Relaxed crystal structures

CoSn2Si2 (P-3m1), relaxed in r2SCAN:
{"group": "P-3m1", "cell": {"a": 3.721, "c": 9.364}, "sites": [["Co", "1a", 0, 0, 0], ["Sn", "2c", 0, 0, 0.2875], ["Si", "2d", "1/3", "2/3", 0.0782]]}

CoSn2Si2 (P-4m2), relaxed in r2SCAN:
{"group": "P-4m2", "cell": {"a": 4.031, "c": 5.59}, "sites": [["Co", "1a", 0, 0, 0], ["Si", "2g", 0, 0.5, 0.2223], ["Sn", "2g", 0, 0.5, 0.7064]]}

CoSn2Si2 (Pmmn), relaxed in r2SCAN:
{"group": "Pmmn", "origin": 1, "cell": {"a": 3.777, "b": 3.774, "c": 102.796}, "sites": [["Co", "2a", 0, 0, 0.0129], ["Co", "2a", 0, 0, 0.9614], ["Co", "2a", 0, 0, 0.0643], ["Co", "2a", 0, 0, 0.91], ["Co", "2a", 0, 0, 0.1157], ["Co", "2a", 0, 0, 0.8586], ["Co", "2a", 0, 0, 0.1672], ["Co", "2a", 0, 0, 0.807], ["Si", "2b", 0, 0.5, 0], ["Si", "2b", 0, 0.5, 0.0257], ["Si", "2b", 0, 0.5, 0.9743], ["Si", "2b", 0, 0.5, 0.0514], ["Si", "2b", 0, 0.5, 0.9486], ["Si", "2b", 0, 0.5, 0.0771], ["Si", "2b", 0, 0.5, 0.9229], ["Si", "2b", 0, 0.5, 0.1028], ["Si", "2b", 0, 0.5, 0.8972], ["Si", "2b", 0, 0.5, 0.1285], ["Si", "2b", 0, 0.5, 0.8715], ["Si", "2b", 0, 0.5, 0.1542], ["Si", "2b", 0, 0.5, 0.8457], ["Si", "2b", 0, 0.5, 0.1798], ["Si", "2b", 0, 0.5, 0.82], ["Si", "2b", 0, 0.5, 0.2046], ["Sn", "2b", 0, 0.5, 0.7881], ["Sn", "2b", 0, 0.5, 0.2331], ["Sn", "2b", 0, 0.5, 0.7487], ["Sn", "2b", 0, 0.5, 0.2697], ["Sn", "2b", 0, 0.5, 0.7123], ["Sn", "2b", 0, 0.5, 0.3063], ["Sn", "2b", 0, 0.5, 0.675], ["Sn", "2b", 0, 0.5, 0.3432], ["Sn", "2b", 0, 0.5, 0.6384], ["Sn", "2b", 0, 0.5, 0.3801], ["Sn", "2b", 0, 0.5, 0.6014], ["Sn", "2b", 0, 0.5, 0.417], ["Sn", "2b", 0, 0.5, 0.5646], ["Sn", "2b", 0, 0.5, 0.4538], ["Sn", "2b", 0, 0.5, 0.5276], ["Sn", "2b", 0, 0.5, 0.4907]]}

CoSn2Si2 (P1), relaxed in r2SCAN:
{"group": "P1", "cell": {"a": 6.553, "b": 6.543, "c": 44.294, "alpha": 88.27, "beta": 91.16, "gamma": 120.03}, "sites": [["Co", "1a", 0, 0, 0], ["Co", "1a", 0.3331, 0.6668, 0.0001], ["Co", "1a", 0.6662, 0.3342, 0], ["Co", "1a", 0.3375, -0.0114, 0.0691], ["Co", "1a", 0.6693, 0.6564, 0.0693], ["Co", "1a", 0.0016, 0.3201, 0.0692], ["Co", "1a", 0.6748, -0.0234, 0.1404], ["Co", "1a", 0.0036, 0.6397, 0.1385], ["Co", "1a", 0.3386, 0.3098, 0.1391], ["Co", "1a", 0.664, 0.0138, 0.931], ["Co", "1a", -0.0018, 0.679, 0.9309], ["Co", "1a", 0.329, 0.3455, 0.931], ["Co", "1a", 0.3284, 0.0243, 0.8607], ["Co", "1a", 0.6653, 0.6953, 0.8621], ["Co", "1a", -0.0096, 0.3597, 0.8604], ["Si", "1a", 0.3342, -0.0025, 0.017], ["Si", "1a", 0.6671, 0.6644, 0.0171], ["Si", "1a", 0.0001, 0.3302, 0.017], ["Si", "1a", 0.0027, -0.0087, 0.0518], ["Si", "1a", 0.3349, 0.6575, 0.0519], ["Si", "1a", 0.6691, 0.3257, 0.0518], ["Si", "1a", 0.6698, -0.0148, 0.0868], ["Si", "1a", 0.0033, 0.6518, 0.0861], ["Si", "1a", 0.3364, 0.3183, 0.0864], ["Si", "1a", 0.3397, -0.0204, 0.1202], ["Si", "1a", 0.6723, 0.6467, 0.1204], ["Si", "1a", 0.0036, 0.3116, 0.1202], ["Si", "1a", 0.0057, -0.0289, 0.1518], ["Si", "1a", 0.3364, 0.6361, 0.1512], ["Si", "1a", 0.6716, 0.3101, 0.1519], ["Si", "1a", 0.6658, 0.0035, 0.9831], ["Si", "1a", -0.0006, 0.67, 0.9831], ["Si", "1a", 0.3322, 0.3367, 0.983], ["Si", "1a", -0.0027, 0.0091, 0.9481], ["Si", "1a", 0.3317, 0.6768, 0.9482], ["Si", "1a", 0.664, 0.3435, 0.9481], ["Si", "1a", 0.3301, 0.0162, 0.9134], ["Si", "1a", 0.6632, 0.6822, 0.914], ["Si", "1a", -0.0038, 0.349, 0.9134], ["Si", "1a", 0.6616, 0.022, 0.8798], ["Si", "1a", -0.0029, 0.6899, 0.8798], ["Si", "1a", 0.3269, 0.3559, 0.8798], ["Si", "1a", -0.0065, 0.0261, 0.8479], ["Si", "1a", 0.3314, 0.6962, 0.8475], ["Si", "1a", 0.6583, 0.3587, 0.8481], ["Sn", "1a", 0.6331, -0.0408, 0.1995], ["Sn", "1a", 0.1026, 0.7209, 0.1961], ["Sn", "1a", 0.3079, 0.2594, 0.1984], ["Sn", "1a", 0.3108, 0.0819, 0.8007], ["Sn", "1a", 0.6043, 0.6269, 0.8045], ["Sn", "1a", 0.0358, 0.37, 0.8016], ["Sn", "1a", 0.8218, 0.371, 0.2389], ["Sn", "1a", 0.6266, 0.6614, 0.2529], ["Sn", "1a", 0.1794, 0.4313, 0.2818], ["Sn", "1a", 0.9304, 0.9533, 0.3011], ["Sn", "1a", 0.1614, 0.7208, 0.3268], ["Sn", "1a", 0.6336, 0.9472, 0.3481], ["Sn", "1a", 0.8625, 0.4056, 0.3726], ["Sn", "1a", 0.6323, 0.6376, 0.395], ["Sn", "1a", 0.1689, 0.4004, 0.4186], ["Sn", "1a", 0.9363, 0.9295, 0.4415], ["Sn", "1a", 0.171, 0.6937, 0.4649], ["Sn", "1a", 0.638, 0.9222, 0.4879], ["Sn", "1a", 0.872, 0.3837, 0.5112], ["Sn", "1a", 0.6396, 0.6122, 0.5343], ["Sn", "1a", 0.1754, 0.3753, 0.5576], ["Sn", "1a", 0.9436, 0.9047, 0.5806], ["Sn", "1a", 0.1767, 0.6675, 0.604], ["Sn", "1a", 0.6445, 0.899, 0.6267], ["Sn", "1a", 0.8804, 0.3586, 0.6508], ["Sn", "1a", 0.6419, 0.5853, 0.6727], ["Sn", "1a", 0.1818, 0.3423, 0.6973], ["Sn", "1a", -0.0588, 0.87, 0.7198], ["Sn", "1a", 0.1941, 0.6518, 0.7436], ["Sn", "1a", 0.6747, 0.9787, 0.7607]]}

CoSn2Si2 (P-3), relaxed in r2SCAN:
{"group": "P-3", "cell": {"a": 7.65, "c": 32.364}, "sites": [["Co", "2d", "2/3", "1/3", 0.0469], ["Co", "6g", 0.1664, 0.3323, 0.0473], ["Co", "2c", 0, 0, 0.1438], ["Co", "6g", 0.4974, -0.002, 0.1415], ["Si", "2d", "1/3", "2/3", 0.0241], ["Si", "6g", 0.3327, 0.1661, 0.0238], ["Si", "2c", 0, 0, 0.0704], ["Si", "6g", 0.4996, -0.0001, 0.0695], ["Si", "2d", "2/3", "1/3", 0.1164], ["Si", "6g", 0.1683, 0.3339, 0.117], ["Si", "2d", "1/3", "2/3", 0.1592], ["Si", "6g", 0.3326, 0.1648, 0.1589], ["Sn", "2c", 0, 0, 0.2244], ["Sn", "6g", 0.533, 0.0496, 0.2202], ["Sn", "6g", 0.3149, -0.0062, 0.298], ["Sn", "6g", 0.6546, 0.0063, 0.3351], ["Sn", "6g", 0.6682, 0.0006, 0.4226], ["Sn", "2c", 0, 0, 0.4565], ["Sn", "2d", "1/3", "2/3", 0.456], ["Sn", "2d", "2/3", "1/3", 0.4566]]}

CoSn2Si2 (P1), no spin, relaxed in r2SCAN:
{"group": "P1", "cell": {"a": 6.53, "b": 6.535, "c": 46.05, "alpha": 89.17, "beta": 91.56, "gamma": 119.95}, "sites": [["Co", "1a", 0, 0, 0], ["Co", "1a", 0.3335, 0.668, 0.0002], ["Co", "1a", 0.6667, 0.334, 0], ["Co", "1a", 0.3471, 0.0034, 0.0667], ["Co", "1a", 0.6765, 0.6634, 0.0667], ["Co", "1a", 0.015, 0.3325, 0.0666], ["Co", "1a", 0.6918, -0.0009, 0.1325], ["Co", "1a", 0.0277, 0.6707, 0.1324], ["Co", "1a", 0.3576, 0.3317, 0.1367], ["Co", "1a", 0.655, 1.003, 0.9336], ["Co", "1a", 0.9864, 0.6652, 0.9336], ["Co", "1a", 0.3186, 0.3351, 0.9335], ["Co", "1a", 0.3061, 1.0014, 0.8671], ["Co", "1a", 0.6418, 0.6691, 0.8676], ["Co", "1a", 0.9761, 0.3364, 0.8646], ["Si", "1a", 0.3367, 0.0011, 0.0165], ["Si", "1a", 0.6696, 0.6667, 0.0165], ["Si", "1a", 0.0034, 0.3336, 0.0164], ["Si", "1a", 0.0078, -0.002, 0.0499], ["Si", "1a", 0.343, 0.6684, 0.0499], ["Si", "1a", 0.6778, 0.3334, 0.0499], ["Si", "1a", 0.6826, -0.0011, 0.083], ["Si", "1a", 0.0163, 0.6669, 0.0828], ["Si", "1a", 0.3492, 0.3333, 0.0841], ["Si", "1a", 0.3557, 0.0059, 0.1161], ["Si", "1a", 0.6866, 0.6599, 0.1162], ["Si", "1a", 0.0235, 0.3347, 0.116], ["Si", "1a", 0.0182, -0.0068, 0.1465], ["Si", "1a", 0.3684, 0.6765, 0.1453], ["Si", "1a", 0.6995, 0.3277, 0.1478], ["Si", "1a", 0.6636, 1.0009, 0.9837], ["Si", "1a", 0.997, 0.667, 0.9838], ["Si", "1a", 0.33, 0.3344, 0.9838], ["Si", "1a", 0.9902, 1, 0.9501], ["Si", "1a", 0.3248, 0.669, 0.9503], ["Si", "1a", 0.6554, 0.3343, 0.9502], ["Si", "1a", 0.3164, 1.0004, 0.9172], ["Si", "1a", 0.651, 0.6686, 0.9172], ["Si", "1a", 0.9833, 0.3343, 0.9164], ["Si", "1a", 0.6455, 1.0041, 0.8843], ["Si", "1a", 0.9811, 0.6679, 0.8841], ["Si", "1a", 0.3071, 0.334, 0.884], ["Si", "1a", 0.9697, 0.9947, 0.8543], ["Si", "1a", 0.3122, 0.6681, 0.8525], ["Si", "1a", 0.6318, 0.3387, 0.8544], ["Sn", "1a", 0.0425, 0.6251, 0.1878], ["Sn", "1a", 0.7041, 0.59, 0.227], ["Sn", "1a", 0.28, 0.343, 0.1927], ["Sn", "1a", 0.3902, 0.9899, 0.8113], ["Sn", "1a", 0.9032, 0.3279, 0.8083], ["Sn", "1a", 1.0734, 0.0714, 0.7773], ["Sn", "1a", 0.9886, 1.0707, 0.2419], ["Sn", "1a", 0.7609, 0.2955, 0.268], ["Sn", "1a", 0.292, 1.0645, 0.2881], ["Sn", "1a", 1.0667, 0.603, 0.3121], ["Sn", "1a", 0.303, 0.3655, 0.3333], ["Sn", "1a", 0.7711, 0.599, 0.3564], ["Sn", "1a", 1.0106, 1.0661, 0.3782], ["Sn", "1a", 0.7816, 0.2979, 0.4009], ["Sn", "1a", 0.3192, 1.0644, 0.423], ["Sn", "1a", 1.0908, 0.5989, 0.4455], ["Sn", "1a", 0.3278, 0.365, 0.4677], ["Sn", "1a", 0.7978, 0.5983, 0.4901], ["Sn", "1a", 1.035, 1.0642, 0.5124], ["Sn", "1a", 0.8066, 0.2973, 0.5348], ["Sn", "1a", 0.3445, 1.0636, 0.557], ["Sn", "1a", 1.1156, 0.5981, 0.5795], ["Sn", "1a", 0.3535, 0.3649, 0.6016], ["Sn", "1a", 0.8229, 0.5969, 0.6243], ["Sn", "1a", 1.0593, 1.0639, 0.6461], ["Sn", "1a", 0.834, 0.2979, 0.6692], ["Sn", "1a", 0.3684, 1.0598, 0.6903], ["Sn", "1a", 1.1402, 0.5988, 0.7145], ["Sn", "1a", 0.3845, 0.3664, 0.7343], ["Sn", "1a", 0.8467, 0.595, 0.7602]]}

CoSn2Si2 (C2/m), relaxed in r2SCAN:
{"group": "C2/m", "cell": {"a": 6.541, "b": 11.364, "c": 31.5, "beta": 97.85}, "sites": [["Co", "4i", 0.0985, 0, 0.1482], ["Co", "4i", 0.3017, 0, 0.9508], ["Co", "8j", 0.0951, 0.3322, 0.1482], ["Co", "8j", 0.1984, 0.1666, 0.0491], ["Sn", "4i", 0.098, 0, 0.2313], ["Sn", "4i", 0.1803, 0, 0.4762], ["Sn", "4i", 0.4293, 0, 0.5607], ["Sn", "4i", 0.3623, 0, 0.651], ["Sn", "8j", -0.0342, 0.1339, 0.6478], ["Sn", "8j", -0.1153, 0.2329, 0.5625], ["Sn", "8j", 0.1775, 0.3611, 0.2312], ["Sn", "8j", 0.1444, 0.3303, 0.7064], ["Si", "4i", 0.0479, 0, 0.0732], ["Si", "4i", 0.2547, 0, 0.8784], ["Si", "4i", 0.3483, 0, 0.0245], ["Si", "4i", 0.4402, 0, 0.1663], ["Si", "8j", 0.0481, 0.3334, 0.0732], ["Si", "8j", 0.0576, 0.1672, 0.8336], ["Si", "8j", 0.1515, 0.1666, 0.9752], ["Si", "8j", 0.2452, 0.1667, 0.1216]]}

Co3Sn2Si6 (C2/m), no spin, relaxed in r2SCAN:
{"group": "C2/m", "cell": {"a": 6.557, "b": 11.359, "c": 18.749, "beta": 103.5}, "sites": [["Co", "4i", 0.1713, 0, 0.2536], ["Co", "4i", 0.2772, 0, 0.9158], ["Co", "8j", 0.1682, 0.3322, 0.2536], ["Co", "8j", 0.2228, 0.1667, 0.0841], ["Sn", "4i", 0.2072, 0, 0.3953], ["Sn", "8j", 0.2917, 0.3616, 0.3954], ["Sn", "4h", 0, 0.3333, 0.5], ["Si", "4i", 0.0837, 0, 0.1253], ["Si", "4i", 0.1946, 0, 0.7919], ["Si", "4i", 0.3612, 0, 0.042], ["Si", "4i", 0.5218, 0, 0.2845], ["Si", "8j", 0.0837, 0.3334, 0.1254], ["Si", "8j", 0.9762, 0.1673, 0.7156], ["Si", "8j", 0.1385, 0.1666, 0.9577], ["Si", "8j", 0.3057, 0.1666, 0.2082]]}
